Relaxed surfaces of HfAl2 (P63/mmc)

Miller indices refer to the conventional cell with roughly a = 5.2 Å, c = 8.7 Å. A slab's termination, or an adsorbate's site, needn't be the most stable one. Unless it was free, the lattice is the bulk crystal's, which may come from another functional.

A (10-10) slab (16 Al and 8 Hf atoms), relaxed in RPBE:
24
Lattice="5.2922 0 0 0 8.7627 0 0 0 22.7144" pbc="T T F"
Al 2.646 6.572 7.294
Hf 0 5.042 7.724
Hf 0 8.102 7.724
Al 1.247 2.191 8.195
Al 4.045 2.191 8.195
Al 2.646 4.388 9.02
Al 2.646 8.756 9.02
Al 1.296 6.572 9.872
Al 3.997 6.572 9.872
Hf 0 0.565 10.55
Al 2.646 2.191 10.575
Hf 0 3.816 10.55
Al 0 6.572 12.139
Hf 2.646 4.947 12.164
Hf 2.646 8.197 12.164
Al 1.35 2.191 12.842
Al 3.942 2.191 12.842
Al 0 0.007 13.694
Al 0 4.375 13.694
Al 1.399 6.572 14.519
Al 3.894 6.572 14.519
Hf 2.646 0.661 14.991
Hf 2.646 3.721 14.991
Al 0 2.191 15.42

A (10-10) slab with H added as an adsorbate (32 Al, 1 H and 16 Hf atoms), relaxed in RPBE with the first 24 atoms held:
49
Lattice="5.2922 8.7627 0 -5.2922 8.7627 0 0 0 22.7144" pbc="T T F"
Al -2.646 6.572 6.044
Al 2.646 6.572 6.044
Hf 0 5.042 6.474
Hf 0 8.102 6.474
Hf 0 13.805 6.474
Hf 0 16.865 6.474
Al -1.247 2.191 6.945
Al 1.247 2.191 6.945
Al -1.247 10.953 6.945
Al 1.247 10.953 6.945
Al -2.646 4.388 7.77
Al 2.646 4.388 7.77
Al -2.646 8.756 7.77
Al 2.646 8.756 7.77
Al -1.296 6.572 8.622
Al 1.296 6.572 8.622
Al -1.296 15.335 8.622
Al 1.296 15.335 8.622
Hf 0 0.565 9.3
Hf 0 3.816 9.3
Hf 0 9.328 9.3
Al -2.646 10.953 9.325
Al 2.646 10.953 9.325
Hf 0 12.579 9.3
Hf -2.646 4.94 10.921
Hf 2.646 4.959 10.903
Al 0 6.572 10.889
Hf -2.646 8.185 10.903
Hf 2.646 8.204 10.921
Al 0 15.335 10.889
Al -3.943 10.953 11.582
Al -1.349 10.953 11.582
Al 1.353 10.953 11.596
Al 3.94 10.953 11.596
Al -0.004 4.378 12.445
Al 0.004 8.766 12.445
Al 5.289 8.766 12.445
Al 0.004 13.141 12.445
Al -3.895 6.57 13.275
Al -1.397 6.57 13.276
Al 1.397 6.574 13.275
Al 3.895 6.574 13.276
Hf -2.646 9.407 13.731
Hf -2.646 12.499 13.731
Hf 2.646 9.45 13.769
Hf 2.646 12.457 13.769
Al 0.098 2.191 14.115
Al -0.098 10.953 14.115
H 2.646 10.953 15.098

A (10-10) slab with H added as an adsorbate (32 Al, 1 H and 16 Hf atoms), relaxed in RPBE with the first 24 atoms held:
49
Lattice="5.2922 8.7627 0 -5.2922 8.7627 0 0 0 22.7144" pbc="T T F"
Al -2.646 6.572 6.044
Al 2.646 6.572 6.044
Hf 0 5.042 6.474
Hf 0 8.102 6.474
Hf 0 13.805 6.474
Hf 0 16.865 6.474
Al -1.247 2.191 6.945
Al 1.247 2.191 6.945
Al -1.247 10.953 6.945
Al 1.247 10.953 6.945
Al -2.646 4.388 7.77
Al 2.646 4.388 7.77
Al -2.646 8.756 7.77
Al 2.646 8.756 7.77
Al -1.296 6.572 8.622
Al 1.296 6.572 8.622
Al -1.296 15.335 8.622
Al 1.296 15.335 8.622
Hf 0 0.565 9.3
Hf 0 3.816 9.3
Hf 0 9.328 9.3
Al -2.646 10.953 9.325
Al 2.646 10.953 9.325
Hf 0 12.579 9.3
Hf 2.631 4.939 10.896
Hf -2.651 4.96 10.932
Al 0.005 6.574 10.886
Hf -2.644 8.198 10.918
Hf 2.659 8.191 10.928
Al -0.003 15.334 10.899
Al -3.948 10.939 11.594
Al -1.355 10.936 11.588
Al 3.944 10.937 11.605
Al 1.359 10.957 11.604
Al 0.001 4.372 12.437
Al 0.017 8.778 12.433
Al -0.032 13.117 12.393
Al 0.012 17.499 12.486
Al -1.385 6.601 13.213
Al 3.894 6.54 13.284
Al 1.398 6.563 13.261
Al -3.903 6.462 13.39
Hf -2.636 9.405 13.748
Hf -2.655 12.49 13.725
Hf 2.638 9.395 13.757
Hf 2.652 12.541 13.77
Al 0 2.185 14.165
Al -0.004 10.966 14.164
H 1.544 13.944 14.692

A (10-10) slab with H added as an adsorbate (32 Al, 1 H and 16 Hf atoms), relaxed in RPBE with the first 24 atoms held:
49
Lattice="5.2922 8.7627 0 -5.2922 8.7627 0 0 0 22.7144" pbc="T T F"
Al -2.646 6.572 6.044
Al 2.646 6.572 6.044
Hf 0 5.042 6.474
Hf 0 8.102 6.474
Hf 0 13.805 6.474
Hf 0 16.865 6.474
Al -1.247 2.191 6.945
Al 1.247 2.191 6.945
Al -1.247 10.953 6.945
Al 1.247 10.953 6.945
Al -2.646 4.388 7.77
Al 2.646 4.388 7.77
Al -2.646 8.756 7.77
Al 2.646 8.756 7.77
Al -1.296 6.572 8.622
Al 1.296 6.572 8.622
Al -1.296 15.335 8.622
Al 1.296 15.335 8.622
Hf 0 0.565 9.3
Hf 0 3.816 9.3
Hf 0 9.328 9.3
Al -2.646 10.953 9.325
Al 2.646 10.953 9.325
Hf 0 12.579 9.3
Hf 2.646 4.947 10.925
Hf -2.646 4.961 10.905
Al 0.026 6.572 10.878
Hf 2.646 8.204 10.909
Al -0.026 15.335 10.878
Hf -2.646 8.175 10.986
Al -3.943 10.948 11.596
Al -1.349 10.948 11.596
Al 1.352 10.951 11.595
Al 3.94 10.951 11.595
Al 0.006 4.371 12.431
Al -0.006 13.134 12.431
Al 0.015 8.772 12.46
Al 5.277 8.772 12.46
Al -3.915 6.538 13.218
Al -1.377 6.538 13.218
Al 1.398 6.576 13.271
Al 3.894 6.576 13.271
Hf 2.646 9.392 13.749
Hf -2.646 9.457 13.749
Hf -2.646 12.474 13.737
Hf 2.646 12.535 13.739
Al -0.012 2.198 14.174
Al 0.012 10.961 14.174
H -2.646 5.723 14.518
